Relaxed structures from a DFT study of interstitial O near the interface of SiO2 on Si3N4

They can include metastable forms and reference structures, such as a clean host or a free molecule. Learned potentials proposed many of the starting structures, and made any amorphous part.

A periodic cell (H22N162O151Si194), relaxed in HSE06:
529
Lattice="11.3 11.3 0 -11.3 11.3 0 0.0291 0.0511 25.4063" pbc="T T T"
O 6.303 10.143 0.135
O -5.014 10.151 0.128
Si -4.452 8.63 0.219
Si 6.863 8.622 0.249
O -2.295 5.888 0.343
N 1.777 6.471 0.349
Si -8.096 9.732 0.303
Si 3.212 9.722 0.302
O -0.837 10.599 0.314
O 10.488 10.59 0.33
N 1.782 17.773 0.341
N -0.594 7.869 0.423
O -2.304 17.201 0.365
N -0.589 19.17 0.436
Si -1.675 2.254 0.698
Si -1.683 13.555 0.714
O 4.993 5.916 0.797
N -7.123 8.366 0.79
N 4.186 8.365 0.821
O 4.992 17.212 0.76
O -0.227 2.955 0.948
N 1.665 9.265 0.858
O -0.237 14.261 0.95
N 1.666 20.571 0.877
Si 1.143 2.033 1.068
N -7.536 11.146 1.089
N 3.777 11.146 1.069
Si 1.13 13.336 1.071
Si -5.176 16.092 1.086
Si 6.117 16.083 1.057
N -3.006 3.097 1.298
Si 3.472 3.839 1.331
Si -5.805 10.908 1.28
Si 5.507 10.914 1.272
N -3.022 14.392 1.298
Si 3.465 15.132 1.322
Si -1.306 6.613 1.394
Si -1.302 17.919 1.412
N -5.044 12.332 1.626
N 6.261 12.342 1.619
O 2.543 2.554 1.692
O 2.54 13.844 1.68
N -6.22 14.811 1.725
N 5.075 14.809 1.712
N -4.7 7.959 1.796
N 6.62 7.966 1.837
N 9.253 12.174 1.83
Si -0.696 11.126 1.873
Si 10.61 11.134 1.887
N -2.043 12.181 1.87
N -0.107 5.523 2.017
Si 1.516 6.142 1.974
N -0.109 16.809 1.997
Si 1.508 17.433 1.96
Si -3.542 12.896 2.089
Si 7.767 12.901 2.081
N 0.664 0.892 2.22
N 0.639 12.2 2.231
N 2.707 4.973 2.336
N 2.703 16.267 2.33
N -4.205 5.271 2.4
Si -6.291 8.41 2.353
Si 5.028 8.426 2.382
N -4.198 16.582 2.436
Si 1.294 9.19 2.555
Si 1.29 20.497 2.572
Si -5.798 13.453 2.724
Si 5.507 13.46 2.719
Si -3.275 3.897 2.805
N -0.327 9.768 2.823
N -6.11 10.045 2.79
N 5.202 10.069 2.791
Si -3.277 15.191 2.81
Si -3.944 6.909 2.908
N -2.188 7.102 2.857
H -1.04 9.06 2.947
Si -7.556 11.014 2.883
Si 3.751 11.029 2.859
N -2.16 18.404 2.904
H -1.04 20.361 2.945
N -0.329 21.077 2.856
Si -3.914 18.222 2.959
N 1.478 7.549 3.085
N 1.451 18.844 3.068
N -4.244 13.847 3.416
N 7.063 13.85 3.414
Si -0.337 15.916 3.446
H 3.513 18.255 3.412
Si -0.336 4.641 3.476
H 3.596 6.941 3.499
N -8.934 10.186 3.513
N 2.384 10.183 3.466
N -6.962 7.479 3.641
N -7.003 12.555 3.632
N 4.285 12.574 3.623
N 0.856 3.438 3.749
N 4.404 7.506 3.705
N 0.865 14.728 3.725
N -1.82 15.143 3.731
Si 0.688 1.706 3.829
N -1.821 3.856 3.75
Si 2.367 4.238 3.838
Si 0.69 13.005 3.842
Si 2.363 15.545 3.839
H -1.581 1.908 4.115
H -1.632 12.958 4.235
N -0.855 1.294 4.448
Si -1.694 6.742 4.494
N -4.577 7.329 4.51
Si -1.655 18.013 4.541
N 6.824 7.367 4.588
N -0.774 12.607 4.623
N -0.154 17.286 4.635
N 2.385 5.652 4.737
N -0.175 6.043 4.656
Si 1.339 6.926 4.738
N 2.397 16.971 4.721
Si 1.315 18.214 4.713
N 1.933 12.404 4.894
N -9.357 12.453 4.895
N 3.446 3.525 4.958
N 3.376 14.811 5.004
N -2.894 5.561 5.085
Si -6.146 7.167 5.113
Si -9.436 10.73 5.092
Si 1.901 10.674 5.055
Si -7.787 13.163 5.095
Si 3.485 13.151 5.095
N -2.849 16.846 5.145
Si 5.24 7.225 5.177
H -3.914 13.801 5.175
H 7.419 13.757 5.202
Si -2.294 4.042 5.47
Si -2.254 15.303 5.45
N 0.347 10.186 5.584
N -2.201 7.862 5.685
N 0.301 21.73 5.674
Si -3.604 6.851 5.841
Si 10.262 11.621 5.78
Si 3.32 4.974 5.94
Si -0.811 11.542 5.898
N -3.266 14.03 5.937
Si -3.518 18.141 5.932
N -2.042 19.08 5.851
N 4.862 5.682 6.035
H 5.644 10.752 6.048
N 8.055 14.017 5.966
Si 3.252 16.276 5.968
N 4.819 16.935 6.012
N 1.916 7.664 6.233
N -8.28 10.155 6.249
N 3.094 10.162 6.193
N 1.802 19.001 6.197
N 8.909 10.683 6.278
H -0.386 16.214 6.34
H -0.553 5.112 6.421
H -5.797 10.664 6.431
N -2.292 10.803 6.363
N -6.318 8.257 6.493
N 5.077 8.31 6.564
N -1.066 15.518 6.622
N -1.193 4.377 6.698
N -7.149 12.843 6.681
N 4.158 12.808 6.664
Si -8.009 8.525 6.771
Si 3.363 8.54 6.849
Si -2.188 9.093 6.801
Si 4.424 11.096 6.774
Si -2.01 20.386 6.894
Si -7.065 11.14 6.973
N -0.594 0.865 7.319
N -4.352 6.59 7.34
Si 0.374 10.124 7.301
N 2.33 5.115 7.368
N 0.029 11.813 7.4
N 2.191 16.469 7.354
Si -5.511 16.569 7.444
Si 5.764 16.572 7.419
N -4.304 17.855 7.406
Si 0.337 21.957 7.381
Si -3.849 13.783 7.515
N -3.755 9.251 7.609
Si 7.452 13.789 7.553
N -5.246 14.837 7.638
Si 1.916 6.734 7.742
N 6.045 14.832 7.665
Si 1.775 18.098 7.732
Si -5.061 8.165 7.782
N -0.844 9.027 7.846
N 7.698 9.163 7.753
Si -3.337 10.942 7.763
Si 7.984 10.896 7.755
Si 6.332 8.137 7.874
N 6.774 12.15 7.891
N -4.536 12.19 7.908
N -0.552 20.6 7.957
Si -6.637 13.849 8.092
Si 4.652 13.816 8.062
N -9.697 11.53 8.152
Si -0.99 15.015 8.219
N 0.556 3.178 8.272
Si -1.077 3.824 8.272
N 0.616 14.359 8.32
N 3.118 18.996 8.304
Si 0.501 1.513 8.415
N 3.258 7.604 8.354
N 1.485 9.587 8.418
N -2.332 13.932 8.424
N -2.393 2.727 8.515
N 4.352 10.636 8.457
Si 1.952 4.046 8.637
Si 1.945 15.36 8.63
N -7.12 10.867 8.7
Si 0.645 12.707 8.672
N 4.899 16.882 8.833
N 4.954 5.493 8.902
N 0.622 6.86 8.881
N -8.054 14.359 8.896
N 3.344 14.528 8.872
N 0.547 18.265 8.948
Si 0.212 8.508 9.063
Si 2.738 10.495 9.161
N -2.464 11.181 9.213
N 8.852 11.188 9.204
Si 5.64 11.587 9.18
Si -5.668 11.687 9.225
Si 0.225 19.92 9.31
N -5.724 8.186 9.418
Si -8.734 10.988 9.44
N 2.061 12.059 9.408
Si 4.269 18.343 9.413
Si 4.365 6.963 9.5
N 5.675 8.104 9.513
N -1.087 4.866 9.64
Si -1.966 12.788 9.634
Si 9.389 12.779 9.597
N 4.968 13.029 9.65
N -1.053 16.093 9.558
H -5.957 16.208 9.631
H 5.222 16.298 9.592
N -6.209 13.173 9.72
H -1.981 16.353 9.862
N 1.677 20.862 9.871
N -0.23 1.286 9.979
N -0.346 12.571 10.066
H -1.898 4.791 10.236
N 1.724 4.818 10.177
Si 0.27 5.738 10.2
N 1.708 16.145 10.16
Si 0.237 17.029 10.193
N 6.45 10.641 10.311
N -4.872 10.668 10.29
Si -7.742 13.596 10.435
Si 3.558 13.719 10.403
O 2.743 9.71 10.559
H -2.241 7.459 10.743
N -0.014 8.829 10.728
Si -3.307 11.215 10.689
Si 8.029 11.209 10.698
N -8.906 12.301 10.684
N 2.18 12.725 10.729
Si -5.453 9.152 10.815
Si 5.962 9.096 10.889
N -0.403 19.994 10.903
N -2.96 12.926 11.001
N 8.42 12.912 10.991
N 3.855 17.827 11.011
H -2.489 18.323 11.04
N 3.903 6.457 11.091
Si 2.936 16.358 11.34
Si 0.641 0.875 11.378
Si 2.928 5.012 11.378
Si 1.475 9.308 11.493
Si 0.55 12.259 11.466
Si 1.166 20.525 11.471
Si -1.115 7.79 11.631
N -7.63 14.77 11.741
N 3.754 14.86 11.704
N -0.074 6.394 11.788
N -0.128 17.555 11.827
Si -1.324 18.839 11.774
O -4.254 8.768 11.882
O 7.223 8.772 11.892
N -6.832 9.185 11.902
N 4.687 9.043 12.065
N -2.62 10.804 12.226
N 8.745 10.808 12.24
Si -7.529 7.65 12.306
N -10.367 10.69 12.279
N 0.964 10.744 12.271
Si 3.859 7.582 12.398
N 2.041 19.331 12.407
N 2.15 8.048 12.485
Si -2.282 12.522 12.508
Si 9.09 12.515 12.496
N -0.504 1.633 12.597
N -0.59 12.953 12.663
O 2.204 5.423 12.787
O 2.246 16.742 12.772
Si 1.189 6.677 12.943
O 5.7 16.046 12.932
Si 1.152 17.925 12.923
Si -3.876 9.951 12.978
Si 7.517 9.951 13.02
N -5.22 11.071 13.033
O -5.66 16.005 12.991
N 6.144 11.053 13.062
N -1.592 8.32 13.201
Si -6.69 10.241 13.311
Si -6.773 14.83 13.284
Si 4.588 14.875 13.252
N -1.667 19.451 13.336
H -1.105 9.177 13.445
Si 4.691 10.194 13.361
O -8.045 11.103 13.529
O 3.313 11.056 13.497
O -5.936 13.514 13.639
O 5.423 13.546 13.594
H -1.071 20.242 13.556
N -6.587 7.057 13.719
O -3.296 12.97 13.709
O 8.054 12.977 13.683
O -3.742 6.784 13.775
Si -9.611 10.749 13.798
Si 1.73 10.794 13.795
Si -5.195 6.003 13.863
N 4.675 6.98 13.854
O -3.829 18.048 13.911
Si -4.813 12.439 13.983
Si 6.533 12.455 13.967
Si -5.254 17.225 13.978
Si 0.125 1.903 14.14
O 1.194 3.1 14.218
Si 0.112 13.249 14.169
O 1.196 14.439 14.203
Si -2.788 7.973 14.409
O 0.841 6.935 14.516
O 0.824 18.185 14.502
Si -2.863 19.228 14.538
O 3.602 3.756 14.639
N -3.701 9.431 14.612
O -10.367 11.886 14.62
O 0.969 11.943 14.6
O 3.631 15.071 14.601
N 7.623 9.444 14.668
O 1.48 9.495 14.696
O 1.471 20.735 14.682
N -6.43 9.537 14.885
N 4.906 9.531 14.953
O -1.038 2.17 15.206
Si -6.764 7.907 15.214
O -4.977 5.231 15.281
Si 4.544 7.908 15.305
O -1.022 13.531 15.255
Si 2.253 3.296 15.44
Si 2.277 14.625 15.414
O -5.026 16.442 15.383
Si 1.528 19.32 15.441
Si 1.531 8.081 15.458
O -4.893 11.801 15.483
O 6.426 11.839 15.482
Si -4.988 10.16 15.62
Si 6.341 10.198 15.652
O -2.079 7.742 15.839
O 3.047 7.693 15.845
O 3.054 18.922 15.762
O -2.175 19.03 15.982
O 2.456 13.205 16.238
O -5.673 7.406 16.324
O -8.864 13.176 16.257
O 5.636 7.376 16.404
O 1.547 4.365 16.481
O 1.562 15.684 16.47
Si -4.913 6.007 16.688
Si -1.043 1.992 16.803
O -0.765 5.801 16.824
Si -1.016 13.306 16.845
Si -4.943 17.258 16.771
O 0.823 8.283 16.888
O -0.788 17.069 16.855
O 0.851 19.522 16.885
Si -1.943 6.841 17.176
O -5.114 9.936 17.233
O 8.772 12.838 17.174
O -2.507 12.86 17.19
O 0.105 0.972 17.276
O -3.435 6.2 17.316
O 6.228 9.976 17.265
O 0.131 12.261 17.26
Si -1.981 18.073 17.266
Si 0.223 4.668 17.408
Si -9.591 12.192 17.378
Si 1.737 12.214 17.364
Si 0.251 15.972 17.428
O -3.458 17.398 17.404
O -0.715 3.373 17.534
O -9.324 10.568 17.482
O 2.018 10.593 17.486
O -0.649 14.656 17.613
O 5.546 16.41 17.692
O -5.815 16.406 17.785
Si 1.253 9.281 18.105
Si 1.228 20.546 18.098
O -6.589 14.07 18.404
O 4.729 14.1 18.384
O -1.588 7.586 18.584
Si -5.436 10.75 18.605
Si 5.871 10.779 18.631
Si -3.303 13.076 18.565
Si 8.007 13.09 18.563
O -4.003 14.534 18.625
O 7.325 14.558 18.606
O -4.433 11.978 18.691
O 6.86 12.017 18.743
O -9.011 12.849 18.741
O 2.307 12.892 18.721
Si 5.849 15.219 18.721
O -1.607 18.801 18.677
O -0.198 20.993 18.729
O -0.156 9.753 18.758
O -6.89 11.444 18.761
O 4.415 11.471 18.757
Si -5.478 15.189 18.771
O 0.595 5.093 18.904
O 0.639 16.429 18.913
Si -7.449 12.918 19.147
Si 3.867 12.951 19.133
O 2.119 8.403 19.188
O 2.097 19.7 19.201
Si -1.288 8.882 19.526
Si -1.304 20.142 19.554
O -2.232 12.78 19.726
O 9.085 12.788 19.717
O -2.712 9.594 19.771
O 8.574 9.562 19.789
O -5.238 9.822 19.923
O 6.052 9.842 19.945
O 5.759 15.954 20.147
O 3.85 6.553 20.21
O -5.543 15.904 20.21
O 3.834 17.865 20.206
Si 0.75 4.965 20.501
Si 2.521 7.465 20.47
Si 0.754 16.277 20.515
Si 2.508 18.773 20.486
O 1.849 3.8 20.723
O -7.372 13.388 20.69
O 3.938 13.408 20.679
O 1.848 15.109 20.738
O 1.33 6.435 20.918
Si -3.908 9.838 20.852
Si 7.384 9.835 20.869
O -0.681 8.747 21.039
O 1.325 17.743 20.954
Si 4.843 5.602 21.092
Si 4.846 16.916 21.065
O -0.676 20.048 21.058
Si 8.984 12.284 21.249
O -0.634 4.541 21.287
Si -2.322 12.282 21.26
O -0.638 15.845 21.288
Si 3.137 3.229 21.515
O -3.626 11.318 21.502
O 7.684 11.317 21.504
Si 3.145 14.538 21.515
O -1.054 11.358 21.629
O 10.251 11.361 21.621
O 2.887 8.447 21.715
O 2.883 19.762 21.724
O 4.017 15.834 21.947
O -2.333 2.403 22.031
O 3.991 4.532 21.967
O -5.508 6.542 21.962
O 5.787 6.531 21.99
O -4.011 8.702 22
O 7.269 8.704 22.022
O -2.335 13.704 22.039
Si -0.453 9.948 22.136
Si -0.455 21.256 22.146
O -10.18 10.267 22.373
O 1.124 10.252 22.367
Si -1.253 3.546 22.451
Si -1.255 14.851 22.457
O -8.642 13.755 22.823
O 2.668 13.764 22.826
Si -4.49 7.401 22.861
Si 6.806 7.397 22.884
O -0.015 2.679 22.997
Si -9.113 9.209 22.965
Si 2.191 9.191 22.959
O -0.015 13.979 22.992
O -3.22 6.475 23.268
O -3.217 17.778 23.282
O -1.164 9.446 23.492
O -1.17 20.76 23.503
Si 1.404 2.939 23.684
O -1.973 4.324 23.676
O 1.446 4.618 23.748
Si 1.404 14.239 23.681
O -1.973 15.627 23.69
O 1.441 15.918 23.741
O 1.274 8.131 23.781
O 1.271 19.452 23.794
O 3.668 6.543 24.021
O 3.659 17.84 23.997
O -8.088 9.838 24.061
O 3.221 9.81 24.058
Si -2.975 5.35 24.42
N -5.203 7.79 24.369
N 6.106 7.779 24.402
Si -2.974 16.657 24.438
Si 2.528 5.503 24.587
Si 2.524 16.804 24.577
H 9.533 13.125 24.731
H -1.773 13.104 24.754
O 1.495 1.893 24.918
O 1.48 13.193 24.918
O -4.383 4.744 24.999
O -4.383 16.059 25.023
Si -6.605 7.163 25.115
Si 4.7 7.161 25.145
Si -1.357 9.267 25.08
Si -1.349 20.57 25.092
O 3.339 4.235 25.19
O 3.331 15.533 25.182
O -2.877 8.885 25.335
Si 1.061 7.986 25.371
O 8.435 8.881 25.358
Si 1.065 19.294 25.384
